Relaxed surfaces of Ca3AsN (Pm-3m)

Miller indices refer to the conventional cell with roughly a = 4.8 Å. A slab's termination, or an adsorbate's site, needn't be the most stable one. Unless it was free, the lattice is the bulk crystal's, which may come from another functional.

A (110) slab (5 As, 15 Ca and 5 N atoms), relaxed in r2SCAN with the first 13 atoms held:
25
Lattice="4.7385 0 0 0 6.7012 0 0 0 31.7731" pbc="T T F"
As 0 0 12.536
Ca 0 3.351 12.536
N 2.369 3.351 12.536
Ca 2.369 1.675 14.211
Ca 2.369 5.026 14.211
Ca 0 0 15.887
N 2.369 0 15.887
As 0 3.351 15.887
Ca 2.369 1.675 17.562
Ca 2.369 5.026 17.562
As 0 0 19.237
Ca 0 3.351 19.237
N 2.369 3.351 19.237
Ca 2.369 2.147 8.022
N 2.369 0.207 9.119
Ca 0 6.514 9.1
As 0 3.281 9.351
Ca 2.369 4.853 10.658
Ca 2.369 1.467 11.067
Ca 2.369 1.467 20.706
Ca 2.369 4.853 21.115
As 0 3.281 22.422
N 2.369 0.207 22.654
Ca 0 6.514 22.673
Ca 2.369 2.147 23.751

A (110) slab (5 As, 15 Ca and 5 N atoms), relaxed in r2SCAN with the first 10 atoms held:
25
Lattice="4.7385 0 0 0 6.7012 0 0 0 30.0977" pbc="T T F"
Ca 2.369 1.675 12.536
Ca 2.369 5.026 12.536
Ca 0 0 14.211
N 2.369 0 14.211
As 0 3.351 14.211
Ca 2.369 1.675 15.887
Ca 2.369 5.026 15.887
As 0 0 17.562
Ca 0 3.351 17.562
N 2.369 3.351 17.562
Ca 0 0 7.109
N 2.369 0 7.59
As 0 3.351 7.919
Ca 2.369 1.71 9.055
Ca 2.369 4.991 9.055
Ca 0 3.351 10.884
N 2.369 3.351 10.908
As 0 0 11.087
Ca 2.369 1.684 19.187
Ca 2.369 5.017 19.187
Ca 0 0 20.778
As 0 3.351 20.928
N 2.369 0 21.006
Ca 2.369 1.636 22.56
Ca 2.369 5.065 22.56

A (100) slab (3 As, 9 Ca and 3 N atoms), relaxed in r2SCAN with the first 5 atoms held:
15
Lattice="4.7385 0 0 0 4.7385 0 0 0 26.8662" pbc="T T F"
As 0 0 12.248
Ca 2.369 2.369 12.248
Ca 2.369 0 14.618
Ca 0 2.369 14.618
N 2.369 2.369 14.618
Ca 2.369 2.369 7.476
As 0 0 7.83
Ca 2.369 0 9.815
Ca 0 2.369 9.815
N 2.369 2.369 9.863
Ca 2.369 2.369 16.991
As 0 0 17.171
Ca 2.369 0 19.335
Ca 0 2.369 19.335
N 2.369 2.369 19.341

A (310) slab (14 As, 42 Ca and 14 N atoms), relaxed in r2SCAN with the first 26 atoms held:
70
Lattice="9.477 0 0 0 14.9844 0 0 0 25.5091" pbc="T T F"
As 0 1.498 11.256
As 4.738 1.498 11.256
Ca 0 8.991 11.256
N 2.369 8.991 11.256
Ca 4.738 8.991 11.256
N 7.108 8.991 11.256
Ca 2.369 6.743 12.005
Ca 7.108 6.743 12.005
Ca 2.369 14.235 12.005
Ca 7.108 14.235 12.005
Ca 0 4.495 12.755
N 2.369 4.495 12.755
Ca 4.738 4.495 12.755
N 7.108 4.495 12.755
As 0 11.988 12.755
As 4.738 11.988 12.755
Ca 2.369 2.248 13.504
Ca 7.108 2.248 13.504
Ca 2.369 9.74 13.504
Ca 7.108 9.74 13.504
Ca 0 0 14.253
N 2.369 0 14.253
Ca 4.738 0 14.253
N 7.108 0 14.253
As 0 7.492 14.253
As 4.738 7.492 14.253
Ca 2.369 12.007 7.667
Ca 2.369 5.333 7.95
Ca 4.911 3.294 8.22
Ca 9.305 3.294 8.22
N 2.369 3.154 8.256
N 7.108 2.868 8.392
As 0.109 10.44 8.606
As 4.629 10.44 8.606
Ca 7.108 8.297 8.971
Ca 2.369 8.526 9.038
Ca 2.369 0.886 9.146
Ca 7.108 0.83 9.304
N 2.369 13.527 9.459
Ca 4.814 13.263 9.73
Ca 9.402 13.263 9.73
As 0.094 5.984 9.817
As 4.644 5.984 9.817
N 7.108 13.572 9.843
Ca 7.108 11.218 10.254
Ca 7.108 3.994 10.392
Ca 2.369 3.703 10.59
Ca 2.369 11.249 10.703
Ca 7.108 12.726 14.806
Ca 7.108 5.288 14.919
Ca 2.369 4.997 15.117
Ca 2.369 12.757 15.255
As 4.833 3.007 15.692
As 9.383 3.007 15.692
N 2.369 10.403 15.666
Ca 0.075 10.712 15.779
Ca 4.663 10.712 15.779
N 7.108 10.448 16.05
Ca 2.369 8.16 16.205
Ca 7.108 8.105 16.364
Ca 7.108 0.464 16.471
Ca 2.369 0.693 16.538
As 4.848 13.535 16.903
As 9.368 13.535 16.903
N 2.369 6.123 17.117
Ca 0.172 5.697 17.289
Ca 4.566 5.697 17.289
N 7.108 5.836 17.253
Ca 7.108 3.658 17.559
Ca 7.108 11.968 17.842

A (211) slab (6 As, 18 Ca and 6 N atoms), relaxed in r2SCAN with the first 12 atoms held:
30
Lattice="6.7012 0 0 0 8.2073 0 0 0 26.6269" pbc="T T F"
Ca 1.675 2.736 11.379
Ca 5.026 2.736 11.379
N 0 1.368 12.346
As 0 5.472 12.346
Ca 3.351 5.472 12.346
Ca 1.675 0 13.313
Ca 5.026 0 13.313
Ca 0 2.736 14.281
As 3.351 2.736 14.281
N 3.351 6.839 14.281
Ca 1.675 5.472 15.248
Ca 5.026 5.472 15.248
Ca 0.011 0.182 7.175
N 6.699 6.831 8.545
As 0.001 2.692 8.634
Ca 3.359 2.32 8.692
Ca 1.595 5.453 9.339
Ca 5.08 5.485 9.349
N 3.35 4.017 10.198
Ca 0.008 0.008 10.401
As 3.351 8.162 10.569
As 0 0.046 16.057
Ca 3.359 8.199 16.226
N 6.7 4.19 16.429
Ca 1.73 2.722 17.278
Ca 4.946 2.754 17.288
Ca 0.008 5.887 17.935
As 3.351 5.515 17.992
N 3.348 1.377 18.082
Ca 3.361 8.025 19.452
